Relaxed structures: Fd-3m NdMg2(110) on F-43m BP(110)

1 cell of NdMg2(110) on 4 of BP(110), with [1-10] along [1-10]; the film is strained by +4.6% and +4.6% in the plane and −3.0% along its normal. The learned potential PET-MAD placed the film on the substrate, for up to three pairs of terminations. DFT then relaxed up to 6 Å on each side of the interface, with the rest of the substrate held and the rest of the film rigid, and the same atoms of each slab alone.

The interface (56 B, 16 Mg, 8 Nd and 56 P atoms), relaxed in r2SCAN+rVV10:
136
Lattice="6.4021 0 0 0 9.0539 0 0 0 46.08" pbc="T T F"
P 0.001 1.087 6.961
P 3.201 1.087 6.961
P 0.001 5.614 6.961
P 3.201 5.614 6.961
B 1.602 2.029 7.432
B 4.803 2.029 7.432
B 1.602 6.556 7.432
B 4.803 6.556 7.432
B 0 0.004 8.68
B 3.201 0.004 8.68
P 1.601 3.427 8.702
P 4.802 3.427 8.702
B 0 4.531 8.68
B 3.201 4.531 8.68
P 1.601 7.954 8.702
P 4.802 7.954 8.702
P 0.001 1.128 10.3
P 3.202 1.128 10.3
B 1.602 2.262 10.313
B 4.803 2.262 10.313
P 0.001 5.655 10.3
P 3.202 5.655 10.3
B 1.602 6.789 10.313
B 4.803 6.789 10.313
B 0 0 11.906
B 3.201 0 11.906
P 1.601 3.395 11.906
P 4.802 3.395 11.906
B 0 4.527 11.906
B 3.201 4.527 11.906
P 1.601 7.922 11.906
P 4.802 7.922 11.906
P 0 1.132 13.507
P 3.201 1.132 13.507
B 1.601 2.264 13.507
B 4.802 2.264 13.507
P 0 5.659 13.507
P 3.201 5.659 13.507
B 1.601 6.79 13.507
B 4.802 6.79 13.507
B 0 0 15.107
B 3.201 0 15.107
P 1.601 3.395 15.107
P 4.802 3.395 15.107
B 0 4.527 15.107
B 3.201 4.527 15.107
P 1.601 7.922 15.107
P 4.802 7.922 15.107
P 0 1.132 16.708
P 3.201 1.132 16.708
B 1.601 2.264 16.708
B 4.802 2.264 16.708
P 0 5.659 16.708
P 3.201 5.659 16.708
B 1.601 6.79 16.708
B 4.802 6.79 16.708
B 0 0 18.308
B 3.201 0 18.308
P 1.601 3.395 18.308
P 4.802 3.395 18.308
B 0 4.527 18.308
B 3.201 4.527 18.308
P 1.601 7.922 18.308
P 4.802 7.922 18.308
P 0 1.132 19.909
P 3.201 1.132 19.909
B 1.601 2.264 19.909
B 4.802 2.264 19.909
P 0 5.659 19.909
P 3.201 5.659 19.909
B 1.601 6.79 19.909
B 4.802 6.79 19.909
B 0 0 21.509
B 3.201 0 21.509
P 1.601 3.395 21.509
P 4.802 3.395 21.509
B 0 4.527 21.509
B 3.201 4.527 21.509
P 1.601 7.922 21.509
P 4.802 7.922 21.509
P 3.203 1.131 23.117
P 6.4 1.131 23.117
B 1.601 2.261 23.1
B 4.802 2.265 23.106
P 0.001 5.66 23.112
P 3.2 5.66 23.112
B 1.601 6.793 23.114
B 4.802 6.789 23.114
P 1.601 3.386 24.697
P 4.801 3.405 24.705
B 0.007 4.531 24.714
B 3.194 4.532 24.714
P 1.6 7.93 24.721
P 4.802 7.912 24.727
B 3.209 9.047 24.722
B 6.394 9.047 24.722
P 3.202 1.115 26.338
P 6.4 1.116 26.338
B 1.6 2.224 26.261
B 4.801 2.244 26.279
P 0.008 5.669 26.331
P 3.192 5.67 26.331
B 1.6 6.813 26.325
B 4.801 6.775 26.332
P 4.801 3.472 27.827
P 1.6 3.329 27.854
B 0.015 4.495 27.868
B 3.185 4.495 27.868
B 3.209 0.015 27.964
B 6.393 0.015 27.964
P 4.801 7.866 27.988
P 1.6 7.996 27.964
Mg 4.801 1.356 29.091
Mg 1.6 5.669 29.088
Nd 4.801 4.87 30.24
Nd 1.6 1.987 30.315
Mg 3.206 8.054 30.287
Mg 6.397 8.054 30.287
Mg 4.802 1.27 31.966
Mg 1.601 5.831 31.953
Nd 1.601 0.131 33.286
Nd 4.803 7.013 33.32
Mg 3.206 3.53 33.356
Mg 6.397 3.53 33.357
Mg 4.801 1.247 34.853
Mg 1.603 5.779 34.855
Mg 0.002 8.041 36.281
Mg 3.206 8.034 36.28
Nd 1.6 2.243 36.421
Nd 4.8 4.785 36.428
Mg 4.806 1.15 37.932
Mg 1.605 5.863 37.928
Nd 1.605 0.273 39.017
Nd 4.802 6.736 39.016
Mg 3.198 3.506 39.139
Mg 6.4 3.512 39.135

The strained slab of Fd-3m NdMg2(110) alone (16 Mg and 8 Nd atoms), relaxed in r2SCAN+rVV10:
24
Lattice="6.4021 0 0 0 9.0539 0 0 0 24" pbc="T T F"
Mg 4.803 1.58 6.979
Mg 1.602 5.544 6.98
Mg 0.001 8.089 8.284
Mg 3.202 8.089 8.284
Nd 1.601 2.393 8.544
Nd 4.803 4.733 8.541
Mg 4.802 1.273 9.868
Mg 1.601 5.852 9.868
Nd 4.803 6.95 11.248
Nd 1.601 0.173 11.251
Mg 0 3.565 11.41
Mg 3.202 3.564 11.41
Mg 4.801 1.298 12.812
Mg 1.603 5.83 12.813
Mg 0.002 8.092 14.24
Mg 3.206 8.085 14.239
Nd 1.6 2.293 14.38
Nd 4.8 4.836 14.387
Mg 4.806 1.201 15.891
Mg 1.605 5.914 15.887
Nd 1.605 0.324 16.976
Nd 4.802 6.787 16.975
Mg 3.198 3.557 17.098
Mg 6.4 3.563 17.094

The interface (56 B, 16 Mg, 8 Nd and 56 P atoms), relaxed in r2SCAN+rVV10:
136
Lattice="6.4021 0 0 0 9.0539 0 0 0 48" pbc="T T F"
P 0.001 1.087 7.313
P 3.201 1.087 7.313
P 0.001 5.614 7.313
P 3.201 5.614 7.313
B 1.602 2.029 7.784
B 4.803 2.029 7.784
B 1.602 6.556 7.784
B 4.803 6.556 7.784
B 0 0.004 9.032
B 3.201 0.004 9.032
B 0 4.531 9.032
B 3.201 4.531 9.032
P 1.601 3.427 9.054
P 4.802 3.427 9.054
P 1.601 7.954 9.054
P 4.802 7.954 9.054
P 0.001 1.128 10.652
P 3.202 1.128 10.652
B 1.602 2.262 10.665
B 4.803 2.262 10.665
P 0.001 5.655 10.652
P 3.202 5.655 10.652
B 1.602 6.789 10.665
B 4.803 6.789 10.665
B 0 0 12.258
B 3.201 0 12.258
P 1.601 3.395 12.258
P 4.802 3.395 12.258
B 0 4.527 12.258
B 3.201 4.527 12.258
P 1.601 7.922 12.258
P 4.802 7.922 12.258
P 0 1.132 13.859
P 3.201 1.132 13.859
B 1.601 2.264 13.859
B 4.802 2.264 13.859
P 0 5.659 13.859
P 3.201 5.659 13.859
B 1.601 6.79 13.859
B 4.802 6.79 13.859
B 0 0 15.459
B 3.201 0 15.459
P 1.601 3.395 15.459
P 4.802 3.395 15.459
B 0 4.527 15.459
B 3.201 4.527 15.459
P 1.601 7.922 15.459
P 4.802 7.922 15.459
P 0 1.132 17.06
P 3.201 1.132 17.06
B 1.601 2.264 17.06
B 4.802 2.264 17.06
P 0 5.659 17.06
P 3.201 5.659 17.06
B 1.601 6.79 17.06
B 4.802 6.79 17.06
B 0 0 18.66
B 3.201 0 18.66
P 1.601 3.395 18.66
P 4.802 3.395 18.66
B 0 4.527 18.66
B 3.201 4.527 18.66
P 1.601 7.922 18.66
P 4.802 7.922 18.66
P 0 1.132 20.261
P 3.201 1.132 20.261
B 1.601 2.264 20.261
B 4.802 2.264 20.261
P 0 5.659 20.261
P 3.201 5.659 20.261
B 1.601 6.79 20.261
B 4.802 6.79 20.261
B 0 0 21.861
B 3.201 0 21.861
P 1.601 3.395 21.861
P 4.802 3.395 21.861
B 0 4.527 21.861
B 3.201 4.527 21.861
P 1.601 7.922 21.861
P 4.802 7.922 21.861
P 3.201 1.132 23.473
P 6.401 1.134 23.466
B 1.602 2.263 23.469
B 4.799 2.264 23.469
P -0.001 5.654 23.464
P 3.201 5.656 23.474
B 1.6 6.788 23.453
B 4.801 6.788 23.453
P 1.599 7.921 25.048
P 4.802 7.921 25.048
B -0.001 0.005 25.067
P 1.606 3.386 25.084
P 4.795 3.387 25.084
B -0.001 4.508 25.06
B 3.2 4.521 25.086
B 3.2 9.052 25.079
B 1.602 6.771 26.616
B 4.8 6.772 26.616
P 0 1.147 26.686
P 3.201 1.126 26.709
B 1.605 2.259 26.7
B 4.796 2.259 26.7
P 0 5.637 26.66
P 3.201 5.648 26.717
B 0 0.012 28.245
B 0 4.493 28.231
P 1.599 7.934 28.196
P 4.803 7.935 28.196
P 1.626 3.402 28.33
P 4.776 3.403 28.33
B 3.201 4.544 28.344
B 3.201 9.026 28.307
Mg 0 6.49 29.453
Mg 1.617 1.059 29.884
Mg 4.785 1.059 29.884
Nd 3.201 6.677 30.317
Nd 0 3.79 30.736
Mg 3.201 3.209 31.767
Mg 0.001 8.02 31.888
Nd 3.202 0.012 33.162
Mg 1.617 5.591 33.297
Mg 4.784 5.591 33.297
Nd 0 2 33.386
Mg 3.198 3.303 34.76
Mg 0 7.834 34.761
Mg 1.595 1.01 36.245
Mg 4.811 1.018 36.245
Nd 6.397 4.37 36.299
Nd 3.199 6.803 36.396
Mg 3.201 3.226 37.708
Mg 0.003 7.834 37.907
Nd 0 2.228 39.15
Nd 3.202 8.861 39.099
Mg 1.61 5.433 39.217
Mg 4.78 5.438 39.211
Mg 3.197 3.004 40.615

The strained slab of Fd-3m NdMg2(110) alone (16 Mg and 8 Nd atoms), relaxed in r2SCAN+rVV10:
24
Lattice="6.4021 0 0 0 9.0539 0 0 0 25.6" pbc="T T F"
Mg 0.001 7.593 7.019
Mg 1.589 0.961 8.387
Mg 4.815 0.961 8.387
Nd 3.201 6.742 8.525
Nd 0.001 4.358 8.648
Mg 3.202 3.269 9.705
Mg 0.001 7.721 9.895
Nd 0.002 2.105 11.288
Nd 3.203 8.837 11.263
Mg 1.633 5.496 11.391
Mg 4.77 5.496 11.391
Mg 3.201 3.233 12.788
Mg 0.002 7.765 12.789
Mg 1.597 0.941 14.273
Mg 4.814 0.948 14.273
Nd 6.4 4.301 14.327
Nd 3.201 6.734 14.424
Mg 3.203 3.156 15.736
Mg 0.005 7.765 15.935
Nd 3.205 8.792 17.127
Nd 0.003 2.159 17.178
Mg 1.612 5.364 17.245
Mg 4.782 5.369 17.239
Mg 3.199 2.935 18.643

The interface (56 B, 16 Mg, 8 Nd and 56 P atoms), relaxed in r2SCAN+rVV10:
136
Lattice="6.4021 0 0 0 9.0539 0 0 0 48" pbc="T T F"
P 0.001 1.087 7.429
P 3.201 1.087 7.429
P 0.001 5.614 7.429
P 3.201 5.614 7.429
B 1.602 2.029 7.9
B 4.803 2.029 7.9
B 1.602 6.556 7.9
B 4.803 6.556 7.9
B 0 0.004 9.148
B 3.201 0.004 9.148
B 0 4.531 9.148
B 3.201 4.531 9.148
P 1.601 3.427 9.17
P 4.802 3.427 9.17
P 1.601 7.954 9.17
P 4.802 7.954 9.17
P 0.001 1.128 10.768
P 3.202 1.128 10.768
B 1.602 2.262 10.781
B 4.803 2.262 10.781
P 0.001 5.655 10.768
P 3.202 5.655 10.768
B 1.602 6.789 10.781
B 4.803 6.789 10.781
B 0 0 12.374
B 3.201 0 12.374
P 1.601 3.395 12.374
P 4.802 3.395 12.374
B 0 4.527 12.374
B 3.201 4.527 12.374
P 1.601 7.922 12.374
P 4.802 7.922 12.374
P 0 1.132 13.975
P 3.201 1.132 13.975
B 1.601 2.264 13.975
B 4.802 2.264 13.975
P 0 5.659 13.975
P 3.201 5.659 13.975
B 1.601 6.79 13.975
B 4.802 6.79 13.975
B 0 0 15.575
B 3.201 0 15.575
P 1.601 3.395 15.575
P 4.802 3.395 15.575
B 0 4.527 15.575
B 3.201 4.527 15.575
P 1.601 7.922 15.575
P 4.802 7.922 15.575
P 0 1.132 17.176
P 3.201 1.132 17.176
B 1.601 2.264 17.176
B 4.802 2.264 17.176
P 0 5.659 17.176
P 3.201 5.659 17.176
B 1.601 6.79 17.176
B 4.802 6.79 17.176
B 0 0 18.776
B 3.201 0 18.776
P 1.601 3.395 18.776
P 4.802 3.395 18.776
B 0 4.527 18.776
B 3.201 4.527 18.776
P 1.601 7.922 18.776
P 4.802 7.922 18.776
P 0 1.132 20.377
P 3.201 1.132 20.377
B 1.601 2.264 20.377
B 4.802 2.264 20.377
P 0 5.659 20.377
P 3.201 5.659 20.377
B 1.601 6.79 20.377
B 4.802 6.79 20.377
B 0 0 21.977
B 3.201 0 21.977
P 1.601 3.395 21.977
P 4.802 3.395 21.977
B 0 4.527 21.977
B 3.201 4.527 21.977
P 1.601 7.922 21.977
P 4.802 7.922 21.977
P 0 1.127 23.579
P 3.201 1.129 23.587
B 1.6 2.26 23.579
B 4.803 2.26 23.579
P 0 5.659 23.583
P 3.201 5.657 23.585
B 1.602 6.79 23.58
B 4.8 6.79 23.579
P 1.601 3.392 25.186
P 4.801 3.392 25.186
B 0 4.52 25.183
B 3.2 4.517 25.184
P 1.602 7.917 25.189
P 4.799 7.916 25.189
B -0.001 9.05 25.177
B 3.201 9.049 25.192
P 0 1.137 26.783
P 3.2 1.127 26.819
B 1.595 2.255 26.781
B 4.805 2.254 26.781
P 3.2 5.632 26.806
P 6.401 5.657 26.795
B 1.603 6.763 26.778
B 4.797 6.763 26.778
B 6.401 9.024 28.272
P 1.553 3.399 28.407
P 4.848 3.399 28.407
B 3.2 4.489 28.406
B 6.401 4.538 28.376
P 1.611 7.921 28.383
P 4.789 7.921 28.383
B 3.2 9 28.366
Mg 1.62 5.675 29.89
Mg 4.78 5.675 29.891
Nd 3.2 1.917 30.154
Nd 6.401 8.518 30.7
Mg 6.401 3.207 31.138
Mg 3.199 7.656 31.68
Nd 3.199 4.424 32.964
Mg 1.642 1.009 33.194
Mg 4.755 1.009 33.194
Nd 6.4 6.438 33.179
Mg 6.399 3.238 34.438
Mg 3.197 7.75 34.585
Mg 1.601 5.468 36.025
Mg 4.8 5.475 36.024
Nd 3.197 2.126 36.093
Nd 6.397 8.82 36.091
Mg 6.4 3.209 37.518
Mg 3.198 7.729 37.521
Nd 3.197 4.315 38.985
Nd 6.4 6.626 38.982
Mg 1.593 0.939 39.075
Mg 4.795 0.945 39.071
Mg 6.401 3.414 40.454
Mg 3.201 7.523 40.458

The strained slab of Fd-3m NdMg2(110) alone (16 Mg and 8 Nd atoms), relaxed in r2SCAN+rVV10:
24
Lattice="6.4021 0 0 0 9.0539 0 0 0 24" pbc="T T F"
Mg 1.595 5.459 6.967
Mg 4.797 5.459 6.968
Nd 3.197 2.183 7.083
Nd 6.396 8.735 7.082
Mg 6.397 3.093 8.1
Mg 3.196 7.825 8.101
Nd 3.194 4.274 9.743
Nd 6.398 6.644 9.744
Mg 1.595 0.932 9.805
Mg 4.796 0.931 9.805
Mg 6.396 3.219 11.155
Mg 3.195 7.699 11.157
Nd 3.195 2.111 12.735
Mg 1.599 5.454 12.667
Mg 4.797 5.461 12.666
Nd 6.394 8.806 12.734
Mg 6.397 3.195 14.16
Mg 3.195 7.715 14.163
Nd 3.194 4.301 15.628
Nd 6.397 6.612 15.624
Mg 1.59 0.925 15.717
Mg 4.792 0.931 15.713
Mg 6.398 3.4 17.096
Mg 3.198 7.509 17.1
